Relaxed structures from a DFT study of a free-standing 0.41 nm thick (100) film of Ag (Fm-3m); 2 atomic layers

They can include metastable forms, forms that only their symmetry keeps from distorting, and reference structures, such as a clean host or a free molecule. Many lattices were held, and may come from another functional.

A film (2 Ag atoms), relaxed in PBEsol:
2
Lattice="2.9027 0 0 0 2.9027 0 0 0 17.1" pbc="T T F"
Ag 1.451 1.451 7.595
Ag 0 0 9.505

A film (2 Ag atoms), relaxed in r2SCAN:
2
Lattice="2.9027 0 0 0 2.9027 0 0 0 17.1" pbc="T T F"
Ag 1.451 1.451 7.559
Ag 0 0 9.541
